Relaxed structures from a DFT study of the aqueous half-reaction [RuF3(OH)2(H2O)]⁻ + H⁺ + e⁻ ⇌ [RuF3(OH)(H2O)2]⁻

They can include metastable forms and fragments. Learned potentials proposed many of the starting structures.

A dissolved species (3 F, 4 H, 3 O and 1 Ru atoms, charge -1, triplet), relaxed in B3LYP-D4 in a continuum of water:
11
pbc="F F F"
Ru 0.12 0.307 0.159
F 1.838 -0.661 0.273
F -1.543 1.365 0.029
F 1.125 1.881 -0.411
O -0.866 -1.297 0.497
O -0.053 -0.167 -1.927
O 0.246 0.769 2.011
H -0.929 0.011 -2.309
H 0.985 0.273 2.405
H -1.088 -1.397 1.438
H 0.164 -1.085 -2.165

A dissolved species (3 F, 4 H, 3 O and 1 Ru atoms, charge -1, triplet), relaxed in B3LYP-D4 in a continuum of water:
11
pbc="F F F"
Ru -0.177 0.323 -0.2
F 1.743 0.623 0.099
F 0.063 0.67 -2.101
F -2.1 0.03 -0.477
O -0.505 2.188 0.148
O 0.156 -1.749 -0.733
O -0.373 -0.225 1.622
H -0.554 -2.348 -0.443
H 0.353 2.615 0.314
H 0.979 -2.123 -0.375
H 0.414 -0.004 2.147

A dissolved species (3 F, 4 H, 3 O and 1 Ru atoms, charge -1, triplet), relaxed in B3LYP-D4 in a continuum of water:
11
pbc="F F F"
Ru 0.093 0.498 -0.208
F 1.377 1.366 -1.39
F -1.448 1.444 -1.079
F 0.248 1.994 1.031
O -0.213 -0.931 -1.437
O -1.247 -0.35 1.165
O 1.538 -0.458 0.664
H 0.418 -1.658 -1.3
H -2.157 -0.444 0.832
H -0.986 -1.228 1.498
H 2.375 -0.233 0.223

A dissolved species (3 F, 4 H, 3 O and 1 Ru atoms, charge -1, triplet), relaxed in B3LYP-D4 in a continuum of water:
11
pbc="F F F"
Ru 0.301 0.097 0.168
F 0.8 1.064 1.854
F -0.281 1.777 -0.564
F 0.745 -1.556 1.041
O -0.288 -0.853 -1.424
O -1.677 -0.166 0.947
O 2.098 0.349 -0.454
H 0.411 -0.931 -2.095
H -1.969 0.516 1.577
H -2.379 -0.238 0.277
H 2.237 -0.06 -1.326

A dissolved species (3 F, 4 H, 3 O and 1 Ru atoms, charge -1, singlet), relaxed in B3LYP-D4 in a continuum of water:
11
pbc="F F F"
Ru -0.133 0.27 -0.308
F -0.344 1.461 1.315
F 0.103 -0.862 -1.968
F -1.968 -0.335 -0.075
O -0.422 1.755 -1.36
O 0.005 -1.618 0.91
O 1.687 0.262 0.066
H -0.841 -2.09 0.824
H -0.622 2.523 -0.787
H 1.856 0.86 0.821
H 0.679 -2.226 0.561

A dissolved species (3 F, 2 H, 2 O and 1 Ru atoms, charge -1, singlet), relaxed in B3LYP-D4 in a continuum of water:
8
pbc="F F F"
Ru -0.287 -0.222 0.164
F 1.283 -0.608 -1.05
F -1.845 0.189 1.374
F -0.747 -2.048 0.145
O 0.919 0.455 1.361
O -0.882 0.945 -1.113
H 1.821 0.358 0.991
H -0.262 0.931 -1.872

A dissolved species (3 F, 4 H, 3 O and 1 Ru atoms, charge -1, singlet), relaxed in B3LYP-D4 in a continuum of water:
11
pbc="F F F"
Ru 0.003 0.368 0.315
F 1.52 -0.967 0.439
F -1.514 1.707 0.269
F 1.045 1.413 -0.958
O -1.114 -1.031 0.811
O -0.695 -0.301 -1.718
O 0.603 1.114 1.889
H -0.591 -1.259 -1.85
H 1.42 0.657 2.175
H -0.564 -1.816 1.006
H -0.114 0.115 -2.378

A dissolved species (3 F, 4 H, 3 O and 1 Ru atoms, charge -1, singlet), relaxed in B3LYP-D4 in a continuum of water:
11
pbc="F F F"
Ru -0.144 0.324 -0.267
F -0.046 1.293 1.512
F -0.199 -0.592 -2.074
F -1.995 -0.2 0.045
O -0.428 1.918 -1.138
O -0.042 -1.646 0.815
O 1.7 0.114 -0.194
H 0.55 -1.622 1.586
H -0.497 1.74 -2.098
H 2.028 0.504 0.64
H -0.927 -1.831 1.172

A dissolved species (3 F, 4 H, 3 O and 1 Ru atoms, charge -1, singlet), relaxed in B3LYP-D4 in a continuum of water:
11
pbc="F F F"
Ru -0.094 0.284 -0.281
F -1.473 1.67 0.089
F -1.42 -0.194 -1.686
F 0.892 1.506 -1.521
O 0.985 -1.128 -0.857
O 0.922 0.949 1.14
O -1.121 -1.02 1.057
H 1.595 -0.813 -1.551
H 1.52 1.65 0.816
H -0.793 -0.948 1.97
H -1.014 -1.959 0.823

A dissolved species (3 F, 2 H, 2 O and 1 Ru atoms, charge -1, singlet), relaxed in B3LYP-D4 in a continuum of water:
8
pbc="F F F"
Ru -0.219 0.104 -0.175
F -0.04 -1.53 -1.349
F -1.605 0.757 -1.269
F -0.371 1.728 1.018
O -0.554 -0.915 1.305
O 1.543 0.446 -0.519
H -0.643 -0.314 2.074
H 1.889 -0.276 -1.085

A dissolved species with 12 outer waters (3 F, 28 H, 15 O and 1 Ru atoms, charge -1, triplet), relaxed in B3LYP-D4 in a continuum of water:
47
pbc="F F F"
Ru 0.205 0.351 -0.079
F 0.79 0.625 1.815
F 0.869 2.142 -0.453
F -0.533 -1.367 0.397
O -0.395 0.103 -1.919
O -1.622 1.213 0.41
O 1.937 -0.417 -0.436
H 0.33 -0.243 -2.477
H -2.116 0.79 1.177
H -2.283 1.37 -0.327
H 2.159 -0.402 -1.393
O -2.842 -1.033 -2.227
H -2.959 -1.283 -3.155
H -1.906 -0.715 -2.158
O 2.122 -0.13 -3.216
H 2.708 -0.458 -3.914
H 2.078 0.853 -3.317
O -0.644 -0.12 3.93
H -0.325 -1.029 4.132
H -0.074 0.175 3.181
O 0.785 -3.364 1.714
H 0.239 -2.707 1.234
H 1.703 -3.041 1.56
O -2.882 0.116 2.458
H -2.115 -0.062 3.069
H -3.219 -0.758 2.209
O -1.2 2.25 -3.342
H -0.932 1.424 -2.857
H -1.507 1.961 -4.215
O 3.181 -2.041 1.264
H 3.962 -2.428 0.84
H 2.782 -1.415 0.597
O -3.403 1.589 -1.544
H -2.839 2.039 -2.204
H -3.403 0.651 -1.849
O 3.068 -1.397 3.999
H 3.165 -1.583 3.04
H 2.218 -1.824 4.233
O 0.507 -2.616 4.298
H 0.226 -3.344 4.871
H 0.55 -2.987 3.375
O -0.907 4.172 -1.244
H -0.3 3.543 -0.81
H -1.145 3.698 -2.063
O 1.67 2.578 -3.084
H 0.745 2.611 -3.403
H 1.552 2.51 -2.116

A dissolved species with 12 outer waters (3 F, 28 H, 15 O and 1 Ru atoms, charge -1, triplet), relaxed in B3LYP-D4 in a continuum of water:
47
pbc="F F F"
Ru 0.176 -0.904 0.24
F 1.18 -0.466 1.931
F 0.242 0.987 -0.241
F 0.069 -2.728 0.85
O -0.834 -1.341 -1.347
O -1.61 -0.514 1.232
O 1.862 -1.213 -0.643
H -0.247 -1.432 -2.127
H -1.555 0.043 2.07
H -2.353 -0.16 0.674
H 1.753 -1.239 -1.615
O -3.594 0.308 -0.418
H -4.446 0.574 -0.042
H -3.732 -0.582 -0.828
O -0.606 0.942 -4.193
H -1.293 0.615 -4.794
H -1.095 1.244 -3.385
O 1.336 3.099 1.13
H 0.954 2.4 0.562
H 1.992 2.6 1.681
O 4.278 -1.682 0.401
H 3.381 -1.522 -0.004
H 4.798 -2.109 -0.295
O 5.229 0.745 1.202
H 4.944 -0.154 0.894
H 5.978 0.58 1.795
O -0.747 3.468 2.831
H 0.015 3.381 2.196
H -1.434 3.939 2.336
O 1.056 -1.086 -3.407
H 1.126 -1.739 -4.119
H 0.495 -0.351 -3.766
O -1.756 1.865 -1.873
H -2.507 1.37 -1.479
H -1.008 1.631 -1.286
O -2.411 -3.994 0.629
H -1.535 -3.577 0.743
H -2.83 -3.457 -0.075
O -1.466 0.921 3.426
H -1.239 1.866 3.217
H -2.318 0.957 3.886
O 2.926 1.432 2.605
H 2.321 0.688 2.378
H 3.767 1.221 2.136
O -3.317 -2.202 -1.381
H -2.359 -1.92 -1.464
H -3.586 -2.503 -2.261
